Relaxed crystal structures

RhAs3 (Im-3), relaxed in r2SCAN+rVV10:
{"group": "Im-3", "cell": {"a": 8.474}, "sites": [["Rh", "8c", 0.25, 0.25, 0.25], ["As", "24g", 0, 0.3483, 0.1457]]}

RhAsO (P213), relaxed in PBE:
{"group": "P2_13", "cell": {"a": 5.475}, "sites": [["Rh", "4a", -0.0074, -0.0074, -0.0074], ["As", "4a", 0.5996, 0.5996, 0.5996], ["O", "4a", 0.4044, 0.4044, 0.4044]]}

RhAsS (Pca21), relaxed in r2SCAN+rVV10:
{"group": "Pca2_1", "cell": {"a": 5.791, "b": 5.799, "c": 5.782}, "sites": [["Rh", "4a", 0.9996, 0.2535, 0], ["As", "4a", 0.6148, 0.8662, 0.6147], ["S", "4a", 0.3865, 0.6363, 0.3872]]}

RhAsS (Pmn21), relaxed in r2SCAN+rVV10:
{"group": "Pmn2_1", "cell": {"a": 3.648, "b": 4.727, "c": 5.802}, "sites": [["Rh", "2a", 0, 0.7465, 0], ["As", "2a", 0, 0.952, 0.3803], ["S", "2a", 0, 0.5608, 0.619]]}

RhAsO (P213), relaxed in r2SCAN+rVV10:
{"group": "P2_13", "cell": {"a": 5.411}, "sites": [["Rh", "4a", -0.0079, -0.0079, -0.0079], ["As", "4a", 0.5992, 0.5992, 0.5992], ["O", "4a", 0.4048, 0.4048, 0.4048]]}

RhAsO (Pca21), relaxed in PBE:
{"group": "Pca2_1", "cell": {"a": 5.474, "b": 5.467, "c": 5.462}, "sites": [["Rh", "4a", 0.9964, 0.2624, 0.005], ["As", "4a", 0.5964, 0.8477, 0.5999], ["O", "4a", 0.4012, 0.6465, 0.4095]]}

RhAsO (Pmn21), relaxed in PBE:
{"group": "Pmn2_1", "cell": {"a": 3.469, "b": 4.45, "c": 5.461}, "sites": [["Rh", "2a", 0, 0.7387, 0], ["As", "2a", 0, 0.9249, 0.4027], ["O", "2a", 0, 0.5966, 0.6066]]}

RhAsO (P212121), relaxed in PBE:
{"group": "P2_12_12_1", "cell": {"a": 4.362, "b": 5.6, "c": 7.031}, "sites": [["Rh", "4a", 0.2371, -0.0053, 0.8778], ["As", "4a", 0.3839, 0.3972, 0.8713], ["O", "4a", 0.0203, 0.5784, 0.8747]]}

RhAsO (Pca21), relaxed in r2SCAN+rVV10:
{"group": "Pca2_1", "cell": {"a": 5.408, "b": 5.402, "c": 5.4}, "sites": [["Rh", "4a", 0.9958, 0.2628, 0.0055], ["As", "4a", 0.5961, 0.8467, 0.6001], ["O", "4a", 0.4016, 0.6472, 0.4097]]}
